Relaxed structures from a DFT study of a free-standing 2.9 nm thick (100) film of CuAl2 (I4/mcm); 29 atomic layers, both faces Al-terminated and cut 1.09 Å above the next Al layer

They can include metastable forms, forms that only their symmetry keeps from distorting, and reference structures, such as a clean host or a free molecule. Many lattices were held, and may come from another functional.

A film (40 Al and 18 Cu atoms), relaxed in PBEsol:
58
Lattice="4.7938 0 0 0 5.995 0 0 0 43.1" pbc="T T F"
Al 0 0.901 7.593
Al 2.397 5.094 7.593
Al 2.397 2.045 8.453
Al 0 3.95 8.453
Cu 1.198 0 9.651
Cu 3.595 0 9.651
Al 0 2.074 10.464
Al 2.397 3.921 10.464
Al 2.397 0.965 11.638
Al 0 5.03 11.638
Cu 1.198 2.998 12.54
Cu 3.595 2.998 12.54
Al 0 0.967 13.519
Al 2.397 5.028 13.519
Al 2.397 2.048 14.598
Al 0 3.947 14.598
Cu 1.198 0 15.557
Cu 3.595 0 15.557
Al 0 2.045 16.502
Al 2.397 3.95 16.502
Al 2.397 0.953 17.601
Al 0 5.042 17.601
Cu 1.198 2.998 18.55
Cu 3.595 2.998 18.55
Al 0 0.953 19.504
Al 2.397 5.042 19.504
Al 2.397 2.043 20.595
Al 0 3.952 20.595
Cu 1.198 0 21.55
Cu 3.595 0 21.55
Al 0 2.043 22.505
Al 2.397 3.952 22.505
Al 2.397 0.953 23.596
Al 0 5.042 23.596
Cu 1.198 2.998 24.55
Cu 3.595 2.998 24.55
Al 0 0.953 25.499
Al 2.397 5.042 25.499
Al 2.397 2.045 26.598
Al 0 3.95 26.598
Cu 1.198 0 27.543
Cu 3.595 0 27.543
Al 0 2.048 28.502
Al 2.397 3.947 28.502
Al 2.397 0.967 29.581
Al 0 5.028 29.581
Cu 1.198 2.998 30.56
Cu 3.595 2.998 30.56
Al 0 0.965 31.462
Al 2.397 5.03 31.462
Al 2.397 2.074 32.636
Al 0 3.921 32.636
Cu 1.198 0 33.449
Cu 3.595 0 33.449
Al 0 2.045 34.647
Al 2.397 3.95 34.647
Al 2.397 0.901 35.507
Al 0 5.094 35.507

A film (40 Al and 18 Cu atoms), relaxed in r2SCAN:
58
Lattice="4.7938 0 0 0 5.995 0 0 0 43.1" pbc="T T F"
Al 0 0.902 7.6
Al 2.397 5.093 7.6
Al 2.397 2.042 8.452
Al 0 3.953 8.452
Cu 1.198 0 9.648
Cu 3.595 0 9.648
Al 0 2.069 10.462
Al 2.397 3.926 10.462
Al 2.397 0.964 11.637
Al 0 5.031 11.637
Cu 1.198 2.998 12.536
Cu 3.595 2.998 12.536
Al 0 0.966 13.521
Al 2.397 5.029 13.521
Al 2.397 2.047 14.594
Al 0 3.948 14.594
Cu 1.198 0 15.556
Cu 3.595 0 15.556
Al 0 2.045 16.506
Al 2.397 3.95 16.506
Al 2.397 0.957 17.597
Al 0 5.038 17.597
Cu 1.198 2.998 18.549
Cu 3.595 2.998 18.549
Al 0 0.954 19.504
Al 2.397 5.041 19.504
Al 2.397 2.043 20.593
Al 0 3.952 20.593
Cu 1.198 0 21.55
Cu 3.595 0 21.55
Al 0 2.043 22.507
Al 2.397 3.952 22.507
Al 2.397 0.954 23.596
Al 0 5.041 23.596
Cu 1.198 2.998 24.551
Cu 3.595 2.998 24.551
Al 0 0.957 25.503
Al 2.397 5.038 25.503
Al 2.397 2.045 26.594
Al 0 3.95 26.594
Cu 1.198 0 27.544
Cu 3.595 0 27.544
Al 0 2.047 28.506
Al 2.397 3.948 28.506
Al 2.397 0.966 29.579
Al 0 5.029 29.579
Cu 1.198 2.998 30.564
Cu 3.595 2.998 30.564
Al 0 0.964 31.463
Al 2.397 5.031 31.463
Al 2.397 2.069 32.638
Al 0 3.926 32.638
Cu 1.198 0 33.452
Cu 3.595 0 33.452
Al 0 2.042 34.648
Al 2.397 3.953 34.648
Al 2.397 0.902 35.5
Al 0 5.093 35.5
